Relaxed structures: AuSnAs

In AuSnAs, a fraction x of the Sn atoms was replaced by Ge. Every composition used one cell of 12 atoms with 4 of these sites, and the atoms and the lattice relaxed.

AuSnAs (C2), relaxed in r2SCAN:
{"group": "C2", "cell": {"a": 7.813, "b": 6.542, "c": 6.651, "beta": 117.48}, "sites": [["As", "4c", 0.1771, 0.1405, 0.5754], ["Au", "4c", 0.2458, 0.9995, 0.2635], ["Sn", "4c", 0.2018, 0.3742, 0.0845]]}

AuSnAs (C2), relaxed in PBEsol:
{"group": "C2", "cell": {"a": 7.513, "b": 6.569, "c": 6.641, "beta": 118.14}, "sites": [["As", "4c", 0.1848, 0.1436, 0.5786], ["Au", "4c", 0.2417, 0.9992, 0.2626], ["Sn", "4c", 0.2114, 0.3715, 0.0887]]}

AuSnAs (C2), relaxed in r2SCAN+D3(BJ)-ATM:
{"group": "C2", "cell": {"a": 7.676, "b": 6.544, "c": 6.639, "beta": 117.7}, "sites": [["As", "4c", 0.18, 0.1413, 0.5771], ["Au", "4c", 0.2457, 0.9998, 0.2637], ["Sn", "4c", 0.205, 0.3733, 0.086]]}

AuSnAs (C2), relaxed in HSE06:
{"group": "C2", "cell": {"a": 7.923, "b": 6.496, "c": 6.629, "beta": 117.17}, "sites": [["As", "4c", 0.1738, 0.1395, 0.5739], ["Au", "4c", 0.2448, 0.9991, 0.2639], ["Sn", "4c", 0.198, 0.3757, 0.0822]]}

Au4Sn3GeAs4 (P1), relaxed in PBEsol:
12
Lattice="-0.001 -6.4818 -0.039 -0.7672 -3.2764 -5.7776 7.5201 0.0016 -0.1529" pbc="T T T"
Ge 4.323 -4.088 -5.351
Sn 0.575 -7.337 -5.318
Au 4.019 -6.419 -4.428
Au 0.298 -3.293 -4.265
As 4.067 -2.345 -3.57
As 0.303 -5.618 -3.326
As 6.342 -2.333 -2.627
As 2.629 -5.571 -2.517
Au 6.397 -6.545 -1.601
Au 2.735 -3.23 -1.631
Sn 6.217 -4.076 -0.659
Sn 2.608 -0.833 -0.483

Au4Sn3GeAs4 (P1), relaxed in r2SCAN+D3(BJ)-ATM:
12
Lattice="0.004 -6.4647 -0.035 -0.8177 -3.2634 -5.8002 7.642 -0.0045 -0.1004" pbc="T T T"
Ge 4.315 -4.065 -5.352
Sn 0.515 -7.306 -5.337
Au 4.086 -6.399 -4.407
Au 0.292 -3.28 -4.273
As 4.137 -2.352 -3.542
As 0.327 -5.613 -3.321
As 6.406 -2.347 -2.595
As 2.646 -5.567 -2.506
Au 6.482 -6.53 -1.558
Au 2.755 -3.22 -1.61
Sn 6.344 -4.06 -0.609
Sn 2.66 -0.821 -0.465

Au4Sn3GeAs4 (P1), relaxed in HSE06:
12
Lattice="0.0044 -6.4255 -0.0325 -0.9092 -3.2412 -5.8266 7.855 -0.0053 -0.0099" pbc="T T T"
Sn 0.431 -7.246 -5.361
Ge 4.337 -4.03 -5.338
Au 4.138 -6.365 -4.37
Au 0.245 -3.261 -4.278
As 4.243 -2.346 -3.487
As 0.337 -5.584 -3.306
As 2.659 -5.543 -2.491
As 6.519 -2.343 -2.545
Au 2.822 -3.204 -1.579
Au 6.651 -6.493 -1.492
Sn 6.555 -4.022 -0.515
Sn 2.76 -0.802 -0.416

Au2SnGeAs2 (P1), relaxed in r2SCAN:
12
Lattice="0.0051 -6.3915 -0.0666 -0.8547 -3.255 -5.7523 7.7162 -0.0055 -0.0606" pbc="T T T"
Ge 0.48 -7.233 -5.293
Ge 4.335 -4.04 -5.29
Au 4.13 -6.371 -4.354
Au 0.27 -3.172 -4.29
As 0.289 -5.577 -3.433
As 4.144 -2.384 -3.43
As 2.585 -5.533 -2.542
As 6.44 -2.34 -2.539
Au 6.555 -6.441 -1.568
Au 2.694 -3.242 -1.505
Sn 6.567 -4.01 -0.514
Sn 2.706 -0.811 -0.45

Au2SnGeAs2 (P1), relaxed in PBEsol:
12
Lattice="-0.0054 -6.4015 -0.0763 -0.7846 -3.2705 -5.7125 7.518 0.0077 -0.1322" pbc="T T T"
Ge 0.559 -7.264 -5.256
Ge 4.321 -4.06 -5.284
Au 4.036 -6.381 -4.373
Au 0.28 -3.185 -4.269
As 4.021 -2.373 -3.468
As 0.259 -5.577 -3.44
As 6.314 -2.32 -2.578
As 2.552 -5.524 -2.55
Au 6.396 -6.442 -1.638
Au 2.64 -3.245 -1.533
Sn 6.377 -4.022 -0.581
Sn 2.62 -0.825 -0.476

Au2SnGeAs2 (P1), relaxed in r2SCAN+D3(BJ)-ATM:
12
Lattice="0.0067 -6.389 -0.0677 -0.8149 -3.2547 -5.7284 7.6084 -0.0072 -0.0968" pbc="T T T"
Ge 0.514 -7.235 -5.271
Ge 4.315 -4.044 -5.285
Au 4.094 -6.369 -4.358
Au 0.287 -3.171 -4.275
As 0.289 -5.572 -3.431
As 4.089 -2.381 -3.446
As 6.375 -2.337 -2.554
As 2.574 -5.528 -2.539
Au 6.472 -6.44 -1.597
Au 2.664 -3.242 -1.515
Sn 6.464 -4.015 -0.549
Sn 2.657 -0.817 -0.467

Au2SnGeAs2 (P1), relaxed in HSE06:
12
Lattice="0.0014 -6.3566 -0.0668 -0.8977 -3.2379 -5.7551 7.7924 -0.0014 -0.0166" pbc="T T T"
Ge 0.438 -7.188 -5.298
Ge 4.333 -4.011 -5.273
Au 4.135 -6.337 -4.326
Au 0.238 -3.158 -4.284
As 0.287 -5.55 -3.422
As 4.183 -2.373 -3.397
As 2.575 -5.506 -2.531
As 6.471 -2.328 -2.506
Au 6.615 -6.403 -1.537
Au 2.718 -3.224 -1.495
Sn 6.64 -3.978 -0.466
Sn 2.743 -0.799 -0.424

Au4SnGe3As4 (P1), relaxed in PBEsol:
12
Lattice="-0.0093 -6.3351 -0.0395 -0.7491 -3.2045 -5.6025 7.435 0.012 -0.169" pbc="T T T"
Ge 4.14 -3.981 -5.277
Ge 0.583 -7.169 -5.127
Au 3.984 -6.263 -4.269
Au 0.378 -3.183 -4.267
As 3.979 -2.321 -3.434
As 0.328 -5.514 -3.312
As 6.297 -2.314 -2.617
As 2.594 -5.461 -2.356
Au 6.303 -6.38 -1.621
Au 2.636 -3.116 -1.449
Sn 6.278 -3.96 -0.588
Ge 2.568 -0.806 -0.505

Au4SnGe3As4 (P1), relaxed in r2SCAN+D3(BJ)-ATM:
12
Lattice="0.001 -6.324 -0.0339 -0.779 -3.1925 -5.6217 7.5095 -0.0005 -0.1327" pbc="T T T"
Ge 4.139 -3.968 -5.273
Ge 0.537 -7.144 -5.145
Au 4.029 -6.252 -4.259
Au 0.378 -3.172 -4.277
As 4.032 -2.327 -3.417
As 0.352 -5.513 -3.31
As 6.338 -2.331 -2.593
As 2.608 -5.465 -2.348
Au 6.365 -6.379 -1.585
Au 2.648 -3.111 -1.436
Sn 6.352 -3.956 -0.559
Ge 2.609 -0.797 -0.492

Au4SnGe3As4 (P1), relaxed in HSE06:
12
Lattice="0.0011 -6.2992 -0.0323 -0.851 -3.1784 -5.6502 7.6671 -0.001 -0.0587" pbc="T T T"
Ge 4.157 -3.944 -5.266
Ge 0.472 -7.108 -5.173
Au 0.339 -3.16 -4.28
Au 4.063 -6.231 -4.235
As 4.112 -2.323 -3.379
As 0.356 -5.495 -3.303
As 6.418 -2.327 -2.55
As 2.614 -5.451 -2.341
Au 6.489 -6.354 -1.533
Au 2.699 -3.102 -1.418
Sn 6.503 -3.931 -0.485
Ge 2.68 -0.787 -0.452

AuGeAs (C2), relaxed in r2SCAN:
{"group": "C2", "cell": {"a": 7.504, "b": 6.27, "c": 6.34, "beta": 118.98}, "sites": [["As", "4c", 0.1857, 0.1321, 0.585], ["Au", "4c", 0.2486, 0.0065, 0.2467], ["Ge", "4c", 0.1861, 0.3757, 0.0792]]}

AuGeAs (C2), relaxed in PBEsol:
{"group": "C2", "cell": {"a": 7.355, "b": 6.275, "c": 6.325, "beta": 119.4}, "sites": [["As", "4c", 0.1903, 0.1341, 0.5868], ["Au", "4c", 0.2476, 0.0063, 0.2473], ["Ge", "4c", 0.1905, 0.374, 0.0805]]}

AuGeAs (C2), relaxed in r2SCAN+D3(BJ)-ATM:
{"group": "C2", "cell": {"a": 7.419, "b": 6.263, "c": 6.327, "beta": 119.11}, "sites": [["As", "4c", 0.1875, 0.1325, 0.586], ["Au", "4c", 0.2486, 0.0065, 0.2469], ["Ge", "4c", 0.1878, 0.3753, 0.0802]]}

AuGeAs (C2), relaxed in HSE06:
{"group": "C2", "cell": {"a": 7.554, "b": 6.244, "c": 6.326, "beta": 118.63}, "sites": [["As", "4c", 0.1835, 0.1319, 0.5841], ["Au", "4c", 0.2482, 0.0062, 0.2479], ["Ge", "4c", 0.1847, 0.3762, 0.0779]]}
